Relaxed surfaces of WS2 (P63/mmc)

Miller indices refer to the conventional cell with roughly a = 3.2 Å, c = 12.4 Å. A slab's termination, or an adsorbate's site, needn't be the most stable one. Unless it was free, the lattice is the bulk crystal's, which may come from another functional.

A (0001) slab (4 S and 2 W atoms), relaxed in r2SCAN+D4:
6
Lattice="3.1718 0 0 -1.5859 2.7468 0 0 0 24.1373" pbc="T T F"
S 0 1.831 7.37
W 1.586 0.916 8.931
S 0 1.831 10.491
S 1.586 0.916 13.646
W 0 1.831 15.207
S 1.586 0.916 16.767
